Relaxed structures: Im-3m Na(110) on Pm-3m FeRh(110)

6 cells of Na(110) on 6 of FeRh(110), with [1-1-1] along [1-12]; the film is strained by +0.9% and +0.9% in the plane and −0.6% along its normal. The learned potential PET-MAD placed the film on the substrate, for up to three pairs of terminations. DFT then relaxed up to 6 Å on each side of the interface, with the rest of the substrate held and the rest of the film rigid, and the same atoms of each slab alone.

The interface (Fe36Na24Rh36), relaxed in r2SCAN+rVV10:
96
Lattice="5.9687 4.2205 0 -5.9687 8.4411 0 0 0 35.84" pbc="T T F"
Fe 0 2.11 6.936
Fe 2.984 2.11 6.936
Rh -1.492 4.221 6.936
Rh 1.492 4.221 6.936
Rh 4.477 4.221 6.936
Fe -2.984 6.331 6.936
Fe 0 6.331 6.936
Fe 2.984 6.331 6.936
Rh -4.477 8.441 6.936
Rh -1.492 8.441 6.936
Rh 1.492 8.441 6.936
Fe 0 10.551 6.936
Fe 0 0 9.046
Rh -1.492 2.11 9.046
Rh 1.492 2.11 9.046
Fe -2.984 4.221 9.046
Fe 0 4.221 9.046
Fe 2.984 4.221 9.046
Rh -4.477 6.331 9.046
Rh -1.492 6.331 9.046
Rh 1.492 6.331 9.046
Fe -2.984 8.441 9.046
Fe 0 8.441 9.046
Rh -1.492 10.551 9.046
Fe 0 2.11 11.156
Fe 2.984 2.11 11.156
Rh -1.492 4.221 11.156
Rh 1.492 4.221 11.156
Rh 4.477 4.221 11.156
Fe -2.984 6.331 11.156
Fe 0 6.331 11.156
Fe 2.984 6.331 11.156
Rh -4.477 8.441 11.156
Rh -1.492 8.441 11.156
Rh 1.492 8.441 11.156
Fe 0 10.551 11.156
Rh 1.493 2.109 13.26
Fe -2.982 4.221 13.258
Fe -0.002 4.221 13.259
Fe 2.986 4.218 13.26
Rh -4.477 6.33 13.264
Rh -1.494 6.331 13.262
Rh 1.492 6.33 13.259
Rh 4.476 6.33 13.255
Fe -2.985 8.44 13.257
Fe 0 8.44 13.257
Rh -1.49 10.55 13.262
Fe -0.001 12.66 13.26
Fe -0.012 2.108 15.367
Rh -1.492 4.219 15.374
Rh 1.491 4.22 15.363
Rh 4.476 4.214 15.377
Fe -2.983 6.329 15.392
Fe -0.005 6.326 15.377
Fe 2.996 6.326 15.37
Rh -4.475 8.434 15.363
Rh -1.494 8.439 15.369
Rh 1.494 8.441 15.358
Fe -0.003 10.548 15.391
Fe -2.976 10.551 15.377
Rh 1.478 2.11 17.341
Rh -1.482 6.32 17.411
Rh 1.511 6.329 17.353
Rh 4.477 6.32 17.395
Rh 1.488 10.547 17.404
Rh -1.499 10.557 17.419
Fe 0.003 4.207 17.539
Fe 2.965 4.219 17.54
Fe -5.939 8.435 17.52
Fe 0.002 8.412 17.495
Fe 2.963 8.448 17.516
Fe -2.98 8.459 17.518
Na 0.759 6.055 20.041
Na -2.92 6.789 19.997
Na -0.166 9.755 20.045
Na 1.994 2.055 20.056
Na -1.845 3.444 20.098
Na 4.641 4.451 20.11
Na -5.045 7.886 23.031
Na 1.898 8.574 23.034
Na -0.072 2.936 23.128
Na 2.85 5.06 23.113
Na -1.096 6.456 23.155
Na -2.061 9.986 23.151
Na 1.896 2.229 26.024
Na -2.083 3.635 26.024
Na 4.88 4.339 26.024
Na 0.901 5.746 26.024
Na -3.078 7.153 26.024
Na -0.094 9.263 26.024
Na -0.088 2.929 28.879
Na 2.897 5.039 28.879
Na -1.082 6.446 28.879
Na -5.061 7.852 28.879
Na 1.902 8.556 28.879
Na -2.077 9.963 28.879

The strained slab of Im-3m Na(110) alone (Na24), relaxed in r2SCAN+rVV10:
24
Lattice="5.9687 4.2205 0 -5.9687 8.4411 0 0 0 22.4" pbc="T T F"
Na 1.894 2.21 6.917
Na -2.081 3.609 6.924
Na 4.882 4.317 6.91
Na 0.904 5.725 6.913
Na -3.079 7.132 6.913
Na -0.096 9.237 6.919
Na -0.09 2.915 9.723
Na 2.895 5.026 9.717
Na -1.088 6.431 9.717
Na -5.067 7.837 9.718
Na 1.897 8.543 9.722
Na -2.082 9.948 9.72
Na 1.899 2.211 12.678
Na -2.08 3.618 12.678
Na 4.883 4.321 12.678
Na 0.904 5.728 12.678
Na -3.075 7.135 12.678
Na -0.09 9.245 12.678
Na -0.085 2.911 15.534
Na 2.9 5.021 15.534
Na -1.079 6.428 15.534
Na -5.058 7.835 15.534
Na 1.905 8.538 15.534
Na -2.074 9.945 15.534
